Relaxed structures: Ag2IrF6

The amount of Pb in Ag2IrF6 was varied, by putting it in place of one Ag atom in cells of 54, 27 and 18 atoms. In each cell the atoms and the lattice relaxed.

Ag2IrF6 (P-31m), spin-polarized, relaxed in LDA (Quantum ESPRESSO) (doubtful: it relaxed to a cell whose proportions differ from the given one's by over 8%):
{"group": "P-31m", "cell": {"a": 5.186, "c": 5.233}, "sites": [["Ag", "2c", "1/3", "2/3", 0], ["F", "6k", 0, 0.3025, 0.2819], ["Ir", "1b", 0, 0, 0.5]]}

Pb substituting for Ag in Ag2IrF6 (P-31m), 8.33% Pb, spin-polarized, relaxed in r2SCAN (our DFT code):
{"group": "R32", "cell": {"a": 9.629, "c": 29.703}, "sites": [["Ag", "3a", 0, 0, 0], ["Ag", "6c", 0, 0, 0.1553], ["Ag", "6c", 0, 0, 0.3327], ["Ag", "9d", 0, 0.3107, 0], ["Ag", "9e", 0, 0.3708, 0.5], ["F", "18f", 0.0703, 0.578, 0.7936], ["F", "18f", 0.0726, 0.8632, 0.7851], ["F", "18f", 0.0864, 0.8529, 0.9507], ["F", "18f", 0.0879, 0.561, 0.9586], ["F", "18f", 0.0898, 0.5359, 0.1197], ["F", "18f", 0.0935, 0.8633, 0.6182], ["Ir", "18f", 0.0008, 0.6505, 0.0836], ["Pb", "3b", 0, 0, 0.5]]}

Pb substituting for Ag in Ag2IrF6 (P-31m), 8.33% Pb, spin-polarized, relaxed in PBEsol (our DFT code):
{"group": "R32", "cell": {"a": 9.478, "c": 30.352}, "sites": [["Ag", "3b", 0, 0, 0.5], ["Ag", "6c", 0, 0, 0.1673], ["Ag", "6c", 0, 0, 0.3402], ["Ag", "9d", 0, 0.3712, 0], ["Ag", "9e", 0, 0.3128, 0.5], ["F", "18f", 0.0765, 0.5768, 0.2923], ["F", "18f", 0.0802, 0.8669, 0.2837], ["F", "18f", 0.0851, 0.8525, 0.4518], ["F", "18f", 0.0879, 0.5608, 0.4582], ["F", "18f", 0.0886, 0.5417, 0.6202], ["F", "18f", 0.0976, 0.8684, 0.1182], ["Ir", "18f", 0.0016, 0.6542, 0.5831], ["Pb", "3a", 0, 0, 0]]}

Pb substituting for Ag in Ag2IrF6 (P-31m), 16.7% Pb, spin-polarized, relaxed in r2SCAN (our DFT code):
{"group": "R32", "cell": {"a": 9.625, "c": 14.918}, "sites": [["Ag", "6c", 0, 0, 0.1488], ["Ag", "9e", 0, 0.378, 0.5], ["F", "18f", 0.0765, 0.8703, 0.7312], ["F", "18f", 0.0805, 0.5845, 0.7468], ["F", "18f", 0.0821, 0.5348, 0.0809], ["Ir", "9d", 0, 0.6423, 0], ["Pb", "3b", 0, 0, 0.5]]}

Pb substituting for Ag in Ag2IrF6 (P-31m), 16.7% Pb, spin-polarized, relaxed in PBEsol (our DFT code):
{"group": "R32", "cell": {"a": 9.476, "c": 15.222}, "sites": [["Ag", "6c", 0, 0, 0.3486], ["Ag", "9d", 0, 0.3828, 0], ["F", "18f", 0.0796, 0.8277, 0.5807], ["F", "18f", 0.0798, 0.5341, 0.5816], ["F", "18f", 0.0806, 0.8744, 0.2292], ["Ir", "9e", 0, 0.6427, 0.5], ["Pb", "3a", 0, 0, 0]]}

Pb substituting for Ag in Ag2IrF6 (P-31m), 25% Pb, spin-polarized, relaxed in r2SCAN (our DFT code):
{"group": "P312", "cell": {"a": 5.766, "c": 9.451}, "sites": [["Ag", "1d", "1/3", "2/3", 0.5], ["Ag", "1e", "2/3", "1/3", 0], ["Ag", "1f", "2/3", "1/3", 0.5], ["F", "6l", 0.0023, 0.2884, 0.634], ["F", "6l", 0.2919, 0.0037, 0.137], ["Ir", "2g", 0, 0, 0.2545], ["Pb", "1c", "1/3", "2/3", 0]]}

Pb substituting for Ag in Ag2IrF6 (P-31m), 25% Pb, spin-polarized, relaxed in PBEsol (our DFT code):
{"group": "P312", "cell": {"a": 5.657, "c": 9.778}, "sites": [["Ag", "1d", "1/3", "2/3", 0.5], ["Ag", "1e", "2/3", "1/3", 0], ["Ag", "1f", "2/3", "1/3", 0.5], ["F", "6l", 0.0023, 0.2895, 0.6349], ["F", "6l", 0.2921, 0.0034, 0.1374], ["Ir", "2g", 0, 0, 0.2543], ["Pb", "1c", "1/3", "2/3", 0]]}

Pb substituting for Ag in Ag2IrF6 (P-31m), 25% Pb, spin-polarized, relaxed in LDA (Quantum ESPRESSO):
{"group": "P312", "cell": {"a": 5.596, "c": 9.413}, "sites": [["Ag", "1d", "1/3", "2/3", 0.5], ["Ag", "1e", "2/3", "1/3", 0], ["Ag", "1f", "2/3", "1/3", 0.5], ["F", "6l", 0.0029, 0.2945, 0.6314], ["F", "6l", 0.2971, 0.0062, 0.1387], ["Ir", "2g", 0, 0, 0.2566], ["Pb", "1c", "1/3", "2/3", 0]]}
